Relaxed point defects in SnHfO4 (P2/c)

Each is one defect in a periodic cell, named by the atoms that it adds and removes. Nearby atoms may have rearranged, and its site needn't be the most stable one. Unless it was free, the lattice is the bulk crystal's, which may come from another functional.

One O vacancy (Hf16O63Sn16), relaxed in HSE06:
95
Lattice="9.6503 -5.7356 -0.053 -9.6503 -5.7356 0.053 0.1493 5.7356 -10.4634" pbc="T T T"
O -0.965 -0.597 -10.08
O 3.886 -0.585 -10.127
O 8.727 -0.566 -10.086
O 3.655 2.234 -10.057
O -1.21 -3.462 -10.018
O 3.576 -3.497 -9.993
O -5.774 -0.613 -10.035
O -1.17 2.257 -10.006
Hf -2.283 -1.876 -9.151
Hf 2.604 -1.78 -9.248
Hf 7.423 -1.803 -9.203
Sn 0.124 0.946 -9.16
Sn 4.971 0.981 -9.18
Hf -7.122 -1.874 -9.12
Sn -4.701 0.961 -9.125
Sn 0.346 -4.523 -9.019
O -3.399 -3.479 -8.252
O 1.175 -0.702 -8.271
O 5.996 -0.627 -8.284
O 1.445 2.202 -8.293
O -3.406 2.253 -8.276
O -8.424 -0.691 -8.161
O -3.626 -0.61 -8.213
O 3.818 -5.11 -7.48
O 3.525 -2.277 -7.464
O 8.428 -2.258 -7.454
O -0.979 0.606 -7.455
O 3.808 0.585 -7.505
O -1.021 -5.162 -7.42
O -6.027 -2.264 -7.38
O -1.199 -2.264 -7.408
Sn 0.087 -6.696 -6.553
Sn 4.892 -0.967 -6.584
Hf -2.334 1.872 -6.562
Hf -2.31 -3.892 -6.535
Sn -4.729 -0.972 -6.516
Sn 0.088 -0.962 -6.54
Hf 2.505 1.877 -6.549
Hf 2.58 -3.883 -6.439
O 1.405 -2.271 -5.704
O 6.196 -2.248 -5.717
O -3.678 -5.125 -5.619
O 1.167 -5.108 -5.638
O -8.251 -2.249 -5.614
O -3.423 -2.243 -5.642
O -3.668 0.621 -5.618
O 1.17 0.604 -5.632
O 3.797 -6.342 -4.87
O 8.382 -3.509 -4.856
O 3.791 -0.639 -4.874
O -1.008 -6.38 -4.819
O -6.072 -3.501 -4.755
O -1.249 -3.513 -4.787
O 3.596 -3.505 -4.801
O -1.015 -0.635 -4.838
Hf -2.368 -7.629 -3.92
Hf 2.473 -7.613 -3.934
Sn -4.761 -4.791 -3.904
Sn 0.052 -4.799 -3.924
Sn 4.921 -4.802 -3.941
Hf -2.336 -1.901 -3.913
Hf 2.432 -1.843 -3.913
Sn 0.04 0.954 -3.929
O 1.375 -3.506 -3.083
O 6.192 -3.499 -3.082
O -3.702 -6.365 -2.996
O 1.139 -6.357 -3.007
O -8.292 -3.496 -3.011
O -3.456 -3.506 -3.028
O -3.677 -0.636 -3.004
O 1.106 -0.623 -3.013
O 3.787 -5.112 -2.252
O 8.586 -5.104 -2.28
O -1.291 -7.967 -2.179
O 3.543 -7.967 -2.188
O -5.888 -5.12 -2.206
O -1.047 -5.099 -2.207
O -1.284 -2.228 -2.155
O 3.525 -2.232 -2.209
Sn 4.876 -6.686 -1.358
Sn -4.813 -6.683 -1.282
Sn 0.007 -6.686 -1.311
Hf -7.231 -3.881 -1.279
Hf 2.432 -3.862 -1.327
Hf 7.282 -3.857 -1.318
Hf -2.388 -3.846 -1.278
Sn 0.002 -0.918 -1.253
O 1.325 -2.254 -0.453
O -3.517 -7.963 -0.418
O 1.313 -7.977 -0.431
O -8.528 -5.122 -0.382
O -3.755 -5.091 -0.379
O 1.112 -5.137 -0.386
O 5.921 -5.115 -0.424
O -3.495 -2.226 -0.407
